Relaxed structures: Pm-3m SrMg(111) on Pnma Cr3C(010)

3 cells of SrMg(111) on 4 of Cr3C(010), with [2-1-1] along [102]; the film is strained by +1.3% and +0.8% in the plane and −0.3% along its normal. The learned potential PET-MAD placed the film on the substrate, for up to three pairs of terminations. DFT then relaxed up to 6 Å on each side of the interface, with the rest of the substrate held and the rest of the film rigid, and the same atoms of each slab alone.

The interface (32 C, 96 Cr, 15 Mg and 15 Sr atoms), relaxed in r2SCAN+rVV10:
158
Lattice="8.9398 5.187 0 -8.9398 5.187 0 0 0 38.4" pbc="T T F"
Cr -1.589 2.507 7.303
Cr 2.881 2.507 7.303
C -4.283 3.287 7.328
C 0.187 3.287 7.328
C 4.657 3.287 7.328
Cr -5.119 5.1 7.3
Cr -0.649 5.1 7.3
Cr 3.821 5.1 7.3
Cr 8.29 5.1 7.3
C -6.895 5.879 7.329
C -2.425 5.879 7.329
C 2.044 5.879 7.329
C 6.514 5.879 7.329
Cr -1.589 7.694 7.303
Cr 2.881 7.694 7.303
C 0.187 8.474 7.328
Cr 0.685 1.655 8.318
Cr -2.922 4.248 8.316
Cr 1.547 4.248 8.316
Cr 6.017 4.248 8.316
Cr -3.785 6.842 8.318
Cr 0.685 6.842 8.318
Cr 5.155 6.843 8.318
Cr 1.547 9.435 8.316
Cr -1.522 0.909 9.196
Cr -5.18 3.505 9.199
Cr -0.711 3.505 9.199
Cr 3.759 3.505 9.199
Cr -5.992 6.096 9.196
Cr -1.522 6.096 9.196
Cr 2.948 6.096 9.196
Cr -0.711 8.692 9.199
C -0.291 1.926 10.432
Cr -2.942 2.753 10.395
Cr 1.527 2.753 10.395
C -6.411 4.521 10.434
C -1.941 4.521 10.434
C 2.529 4.521 10.434
C 6.999 4.521 10.434
Cr -8.232 5.345 10.396
Cr -3.762 5.345 10.396
Cr 0.708 5.345 10.396
Cr 5.178 5.345 10.396
C -4.761 7.113 10.432
C -0.291 7.113 10.432
C 4.179 7.113 10.432
Cr -2.942 7.94 10.395
Cr 1.528 7.94 10.395
Cr -1.521 0.904 11.702
Cr -5.184 3.497 11.702
Cr -0.714 3.497 11.702
Cr 3.756 3.497 11.702
Cr -5.991 6.091 11.702
Cr -1.521 6.091 11.702
Cr 2.949 6.091 11.702
Cr -0.714 8.684 11.702
Cr 0.714 1.69 12.428
Cr -2.949 4.283 12.428
Cr 1.521 4.283 12.428
Cr 5.991 4.283 12.428
Cr -3.756 6.877 12.428
Cr 0.714 6.877 12.428
Cr 5.184 6.877 12.428
Cr 1.521 9.47 12.428
Cr -1.546 2.464 13.705
Cr 2.924 2.464 13.705
C -4.152 3.247 13.705
C 0.318 3.247 13.705
C 4.788 3.247 13.705
Cr -5.159 5.058 13.705
Cr -0.689 5.058 13.705
Cr 3.781 5.058 13.705
Cr 8.251 5.058 13.705
C -7.023 5.841 13.705
C -2.553 5.841 13.705
C 1.917 5.841 13.705
C 6.387 5.841 13.705
Cr -1.546 7.651 13.705
Cr 2.924 7.651 13.705
C 0.318 8.434 13.705
Cr -3.753 6.857 14.948
Cr 0.714 1.686 14.965
Cr -2.945 4.293 14.961
Cr 1.504 4.288 14.991
Cr 5.989 4.28 14.965
Cr 0.712 6.858 14.988
Cr 5.165 6.867 14.965
Cr 1.529 9.464 14.95
Cr -1.539 0.91 15.708
Cr -5.177 3.531 15.748
Cr -0.695 3.523 15.745
Cr 3.767 3.501 15.698
Cr -5.999 6.097 15.734
Cr 2.927 6.11 15.746
Cr -0.694 8.683 15.73
Cr -1.489 6.103 15.756
C -0.342 1.915 16.941
C 2.51 4.516 16.909
C 7.004 4.508 16.921
C -4.763 7.088 16.91
Cr 1.525 2.72 16.994
Cr -2.903 2.777 16.96
C -6.386 4.582 17.016
C -1.832 4.575 17.042
Cr -8.237 5.324 16.985
Cr -3.746 5.326 16.965
Cr 5.155 5.332 17.008
C -0.26 7.133 16.984
C 4.179 7.135 16.951
Cr -2.928 7.91 16.964
Cr 1.565 7.968 16.977
Cr 0.673 5.317 17.163
Cr 3.859 3.507 18.137
Cr 7.318 6.05 18.209
Cr 2.964 6.081 18.227
Cr -0.642 8.732 18.228
Cr -0.703 3.398 18.298
Cr -5.19 3.52 18.266
Cr -6.092 6.229 18.323
Cr -1.575 6.228 18.313
Cr 5.351 7.167 18.83
Cr 0.504 1.345 18.872
Cr 6.138 3.905 18.866
Cr 1.921 3.995 18.907
Cr -3.913 6.594 18.888
Cr 0.947 7.158 18.948
Cr -2.68 4.287 18.991
Cr -7.186 4.171 19.086
Mg 0.089 4.961 20.395
Mg -4.915 4.742 20.628
Mg 7.988 4.863 20.592
Mg 4.101 3.212 20.808
Mg -1.719 2.557 20.911
Sr 3.671 6.455 21.286
Sr -2.054 6.884 21.569
Sr 1.526 1.645 21.765
Mg 1.148 8.483 21.95
Sr 1.022 4.934 23.854
Sr 6.986 5.013 23.858
Sr -4.759 4.807 23.992
Mg 3.995 6.586 25.122
Mg 1.09 1.396 25.232
Mg -1.865 6.665 25.203
Sr -1.891 3.185 26.178
Sr 4.069 3.185 26.178
Sr 1.089 8.372 26.178
Mg -4.87 4.911 27.465
Mg 1.089 4.911 27.465
Mg 7.049 4.911 27.465
Sr 1.091 1.457 28.622
Sr -1.888 6.644 28.622
Sr 4.071 6.644 28.622
Mg -1.887 3.188 29.663
Mg 4.073 3.188 29.663
Mg 1.093 8.375 29.663
Sr -4.869 4.916 30.99
Sr 1.09 4.916 30.99
Sr 7.05 4.916 30.99

The strained slab of Pm-3m SrMg(111) alone (15 Mg and 15 Sr atoms), relaxed in r2SCAN+rVV10:
30
Lattice="8.9398 5.187 0 -8.9398 5.187 0 0 0 24" pbc="T T F"
Mg 5.708 4.037 6.701
Mg 2.344 4.056 6.733
Mg -4.902 6.384 6.726
Sr 0.47 1.025 7.35
Sr -1.323 6.249 7.424
Sr 4.083 7.134 7.495
Mg -1.835 3.12 9.106
Mg 4.052 3.101 9.076
Mg 1.087 8.33 9.099
Sr 1.187 4.837 10.082
Sr 6.958 4.803 10.062
Sr -4.845 4.93 10.074
Mg 1.029 1.378 10.991
Mg -1.806 6.559 11.068
Mg 4.082 6.648 11.109
Sr -1.879 3.124 12.491
Sr 4.081 3.124 12.491
Sr 1.101 8.311 12.491
Mg -4.859 4.85 13.778
Mg 1.101 4.85 13.778
Mg 7.061 4.85 13.778
Sr 1.103 1.396 14.934
Sr -1.877 6.583 14.934
Sr 4.083 6.583 14.934
Mg -1.875 3.127 15.976
Mg 4.085 3.127 15.976
Mg 1.105 8.314 15.976
Sr -4.858 4.854 17.302
Sr 1.102 4.854 17.302
Sr 7.062 4.854 17.302

The interface (32 C, 96 Cr, 15 Mg and 15 Sr atoms), relaxed in r2SCAN+rVV10:
158
Lattice="8.9398 5.187 0 -8.9398 5.187 0 0 0 38.4" pbc="T T F"
Cr -5.717 5.885 7.343
Cr -1.247 5.885 7.343
Cr 3.223 5.885 7.343
Cr 7.693 5.885 7.343
Cr -5.431 3.298 7.351
Cr -0.961 3.299 7.351
Cr 3.509 3.298 7.351
Cr -0.961 8.486 7.351
Cr 0.787 1.71 7.889
Cr -3.014 4.321 7.886
Cr 1.456 4.321 7.886
Cr 5.925 4.321 7.886
Cr -3.683 6.897 7.889
Cr 0.787 6.897 7.889
Cr 5.257 6.897 7.889
Cr 1.455 9.508 7.886
Cr -1.551 2.415 9.144
Cr 2.919 2.415 9.144
Cr -5.154 5.006 9.149
Cr -0.684 5.006 9.149
Cr 3.786 5.006 9.149
Cr 8.256 5.006 9.149
Cr -1.551 7.602 9.144
Cr 2.919 7.602 9.144
C -4.113 3.216 9.185
C 0.357 3.216 9.185
C 4.827 3.216 9.185
C -7.052 5.81 9.195
C -2.582 5.81 9.195
C 1.888 5.81 9.195
C 6.358 5.81 9.195
C 0.357 8.403 9.185
Cr 0.662 1.644 10.42
Cr -2.897 4.236 10.423
Cr 1.573 4.236 10.423
Cr 6.042 4.236 10.423
Cr -3.808 6.831 10.42
Cr 0.662 6.831 10.42
Cr 5.132 6.831 10.42
Cr 1.573 9.423 10.423
Cr -1.561 0.917 11.213
Cr -5.142 3.509 11.215
Cr -0.672 3.509 11.215
Cr 3.798 3.51 11.215
Cr -6.031 6.104 11.213
Cr -1.561 6.104 11.213
Cr 2.909 6.104 11.213
Cr -0.672 8.697 11.215
C -0.318 1.94 12.449
Cr -2.924 2.723 12.449
Cr 1.546 2.723 12.449
C -6.387 4.533 12.449
C -1.917 4.533 12.449
C 2.553 4.533 12.449
C 7.023 4.533 12.449
Cr -8.251 5.316 12.449
Cr -3.781 5.316 12.449
Cr 0.689 5.316 12.449
Cr 5.159 5.316 12.449
C -4.788 7.127 12.449
C -0.318 7.127 12.449
C 4.152 7.127 12.449
Cr -2.924 7.91 12.449
Cr 1.546 7.91 12.449
Cr -1.521 0.904 13.725
Cr -5.184 3.497 13.725
Cr -0.714 3.497 13.725
Cr 3.756 3.497 13.725
Cr -5.991 6.091 13.725
Cr -1.521 6.091 13.725
Cr 2.949 6.091 13.725
Cr -0.714 8.684 13.725
Cr 0.723 1.691 14.45
Cr -2.957 4.285 14.437
Cr 1.519 4.266 14.436
Cr -3.752 6.881 14.447
Cr 0.724 6.875 14.426
Cr 5.19 6.869 14.435
Cr 1.532 9.463 14.43
Cr 5.978 4.283 14.453
Cr -1.534 2.481 15.749
C -4.183 3.247 15.711
C 0.32 3.251 15.734
C 4.763 3.254 15.732
Cr 8.281 5.044 15.718
C -7.016 5.835 15.728
C -2.516 5.848 15.696
C 1.923 5.824 15.667
C 6.43 5.832 15.706
C 0.329 8.412 15.71
Cr 2.923 2.467 15.763
Cr -5.172 5.049 15.765
Cr -0.664 5.08 15.754
Cr 3.762 5.063 15.782
Cr 2.921 7.641 15.808
Cr -1.522 7.652 15.786
Cr -2.972 4.298 16.932
Cr 5.202 6.857 16.924
Cr 1.52 9.449 16.95
Cr 0.732 1.681 16.998
Cr 1.529 4.303 16.983
Cr 6.002 4.262 16.983
Cr -3.733 6.845 16.964
Cr 0.787 6.855 16.966
Cr -1.48 0.886 17.738
Cr 3.765 3.478 17.819
Cr -0.637 3.556 17.79
Cr -5.982 6.094 17.845
Cr -0.634 8.692 17.813
Cr -5.125 3.526 17.891
Cr -1.44 6.109 17.868
Cr 3.026 6.107 18.021
C -2.058 4.493 18.706
Cr -2.682 2.65 18.788
C 2.444 4.396 18.839
C -6.59 4.454 18.768
C -0.111 7.115 18.816
C 4.442 7.119 18.815
C -0.334 1.968 18.898
Cr 1.548 2.616 18.942
C 7.015 4.473 18.867
C -4.682 7.087 18.867
Cr -2.882 7.87 18.851
Cr 5.264 5.347 18.978
Cr -8.307 5.406 19.02
Cr 1.662 7.848 19.023
Cr -3.637 5.475 19.116
Cr 0.882 5.468 19.104
Mg -1.092 4.148 20.607
Mg -6.042 5.531 20.551
Mg 7.26 6.085 20.627
Sr 3.643 3.516 21.05
Sr -0.838 8.11 21.154
Sr 4.408 7.761 21.343
Mg 0.716 1.852 21.856
Mg 1.528 5.997 21.992
Mg -3.483 5.862 22.182
Sr -6.742 4.506 23.767
Sr 5.609 4.739 23.811
Sr -0.707 4.366 23.91
Mg 2.458 2.863 24.541
Mg -0.6 7.825 24.858
Mg -3.699 2.964 24.951
Sr -0.583 1.08 25.993
Sr -3.563 6.267 25.993
Sr 2.397 6.267 25.993
Mg -6.543 4.541 27.28
Mg -0.583 4.541 27.28
Mg 5.377 4.541 27.28
Sr -3.56 2.808 28.436
Sr 2.399 2.808 28.436
Sr -0.58 7.995 28.436
Mg -0.579 1.077 29.478
Mg -3.559 6.264 29.478
Mg 2.401 6.264 29.478
Sr -6.542 4.537 30.805
Sr -0.582 4.537 30.805
Sr 5.378 4.537 30.805

The interface (32 C, 96 Cr, 15 Mg and 15 Sr atoms), relaxed in r2SCAN+rVV10:
158
Lattice="8.9398 5.187 0 -8.9398 5.187 0 0 0 38.4" pbc="T T F"
Cr -5.119 5.1 7.45
Cr -0.649 5.1 7.45
Cr 3.821 5.1 7.45
Cr 8.29 5.1 7.45
Cr -1.589 2.507 7.453
Cr 2.881 2.507 7.453
C -4.283 3.287 7.478
C 0.187 3.287 7.478
C 4.657 3.287 7.478
C -6.895 5.879 7.479
C -2.425 5.879 7.479
C 2.044 5.879 7.479
C 6.514 5.879 7.479
Cr -1.589 7.694 7.453
Cr 2.881 7.694 7.453
C 0.187 8.474 7.478
Cr 0.685 1.655 8.468
Cr -2.922 4.248 8.466
Cr 1.547 4.248 8.466
Cr 6.017 4.248 8.466
Cr -3.785 6.842 8.468
Cr 0.685 6.842 8.468
Cr 5.155 6.843 8.468
Cr 1.547 9.435 8.466
Cr -1.522 0.909 9.346
Cr -5.18 3.505 9.349
Cr -0.711 3.505 9.349
Cr 3.759 3.505 9.349
Cr -5.992 6.096 9.346
Cr -1.522 6.096 9.346
Cr 2.948 6.096 9.346
Cr -0.711 8.692 9.349
Cr -2.942 2.753 10.545
Cr 1.527 2.753 10.545
Cr -8.232 5.345 10.546
Cr -3.762 5.345 10.546
Cr 0.708 5.345 10.546
Cr 5.178 5.345 10.546
Cr -2.942 7.94 10.545
Cr 1.528 7.94 10.545
C -0.291 1.926 10.582
C -6.411 4.521 10.584
C -1.941 4.521 10.584
C 2.529 4.521 10.584
C 6.999 4.521 10.584
C -4.761 7.113 10.582
C -0.291 7.113 10.582
C 4.179 7.113 10.582
Cr -1.521 0.904 11.852
Cr -5.184 3.497 11.852
Cr -0.714 3.497 11.852
Cr 3.756 3.497 11.852
Cr -5.991 6.091 11.852
Cr -1.521 6.091 11.852
Cr 2.949 6.091 11.852
Cr -0.714 8.684 11.852
Cr 0.714 1.69 12.578
Cr -2.949 4.283 12.578
Cr 1.521 4.283 12.578
Cr 5.991 4.283 12.578
Cr -3.756 6.877 12.578
Cr 0.714 6.877 12.578
Cr 5.184 6.877 12.578
Cr 1.521 9.47 12.578
Cr -1.546 2.464 13.854
Cr 2.924 2.464 13.854
C -4.152 3.247 13.854
C 0.318 3.247 13.854
C 4.788 3.247 13.854
Cr -5.159 5.058 13.854
Cr -0.689 5.058 13.854
Cr 3.781 5.058 13.854
Cr 8.251 5.058 13.854
C -7.023 5.841 13.854
C -2.553 5.841 13.854
C 1.917 5.841 13.854
C 6.387 5.841 13.854
Cr -1.546 7.651 13.854
Cr 2.924 7.651 13.854
C 0.318 8.434 13.854
Cr 0.71 1.684 15.113
Cr -2.961 4.267 15.132
Cr 1.509 4.275 15.091
Cr 6.007 4.288 15.101
Cr -3.767 6.875 15.097
Cr 0.734 6.894 15.133
Cr 5.198 6.885 15.136
Cr 1.535 9.461 15.143
Cr -1.521 0.927 15.904
Cr -5.201 3.499 15.903
Cr -0.739 3.504 15.891
Cr 3.772 3.507 15.855
Cr -6.007 6.111 15.9
Cr -1.531 6.085 15.852
Cr 2.93 6.099 15.854
Cr -0.674 8.704 15.897
C 2.478 4.498 17.008
Cr 1.504 2.726 17.107
C -1.999 4.52 17.059
Cr -3.852 5.328 17.11
Cr 0.687 5.341 17.122
Cr 5.215 5.334 17.125
C -4.737 7.147 17.082
C -0.33 7.111 17.087
C 4.139 7.11 17.102
Cr -2.881 7.93 17.073
C -0.359 1.985 17.181
C 7.079 4.524 17.156
C -6.387 4.562 17.182
Cr -8.281 5.348 17.15
Cr -2.925 2.708 17.309
Cr 1.538 7.921 17.277
Cr 3.83 3.619 18.266
Cr 2.873 6.024 18.333
Cr -1.601 6.059 18.348
Cr -0.689 3.659 18.399
Cr -5.986 6.227 18.419
Cr -1.459 0.878 18.465
Cr -5.207 3.467 18.453
Cr -0.711 8.575 18.495
Cr -3.218 4.492 18.947
Cr 1.705 3.958 19.014
Cr 4.898 6.525 19.046
Cr -3.639 7.192 19.037
Cr 6.226 4.18 19.144
Cr -7.55 4.66 19.062
Cr 0.448 6.384 19.059
Cr 0.518 1.787 19.186
Mg -5.039 5.308 20.858
Sr -2.155 2.714 21.033
Mg 8.223 4.843 20.978
Sr 2.09 7.673 21.096
Sr 3.916 4.004 21.245
Mg 0.468 4.586 21.339
Sr -1.912 6.915 21.971
Sr 1.418 1.554 22.907
Sr 4.611 6.83 23.457
Mg -1.366 3.578 24.262
Mg 1.372 8.626 24.312
Mg 4.464 3.313 24.486
Sr -4.5 5.103 25.329
Sr 1.482 5.175 25.282
Sr 7.45 5.157 25.385
Mg 1.465 1.683 26.631
Mg -1.515 6.87 26.631
Mg 4.445 6.87 26.631
Sr -1.515 3.414 27.768
Sr 4.445 3.414 27.768
Sr 1.465 8.601 27.768
Mg -4.493 5.142 29.217
Mg 1.467 5.142 29.217
Mg 7.427 5.142 29.217
Sr 1.465 1.69 30.22
Sr -1.514 6.877 30.22
Sr 4.446 6.877 30.22
Mg -1.515 3.43 31.053
Mg 4.445 3.43 31.053
Mg 1.465 8.617 31.053

The strained slab of Pm-3m SrMg(111) alone (15 Mg and 15 Sr atoms), relaxed in r2SCAN+rVV10:
30
Lattice="8.9398 5.187 0 -8.9398 5.187 0 0 0 24" pbc="T T F"
Sr 4.387 3.346 6.76
Sr -1.574 3.353 6.76
Sr 1.409 8.535 6.759
Mg -4.553 5.071 8.161
Mg 1.408 5.072 8.156
Mg 7.368 5.071 8.151
Sr 1.406 1.625 9.215
Sr -1.571 6.813 9.215
Sr 4.39 6.809 9.215
Mg -1.573 3.359 10.287
Mg 4.386 3.354 10.287
Mg 1.411 8.544 10.285
Sr -4.552 5.087 11.672
Sr 1.408 5.088 11.67
Sr 7.368 5.087 11.668
Mg 1.408 1.628 12.786
Mg -1.572 6.815 12.786
Mg 4.388 6.815 12.786
Sr -1.572 3.359 13.922
Sr 4.388 3.359 13.922
Sr 1.408 8.546 13.922
Mg -4.55 5.087 15.372
Mg 1.41 5.087 15.372
Mg 7.369 5.087 15.372
Sr 1.408 1.635 16.375
Sr -1.572 6.822 16.375
Sr 4.388 6.822 16.375
Mg -1.572 3.375 17.208
Mg 4.387 3.375 17.208
Mg 1.407 8.562 17.208
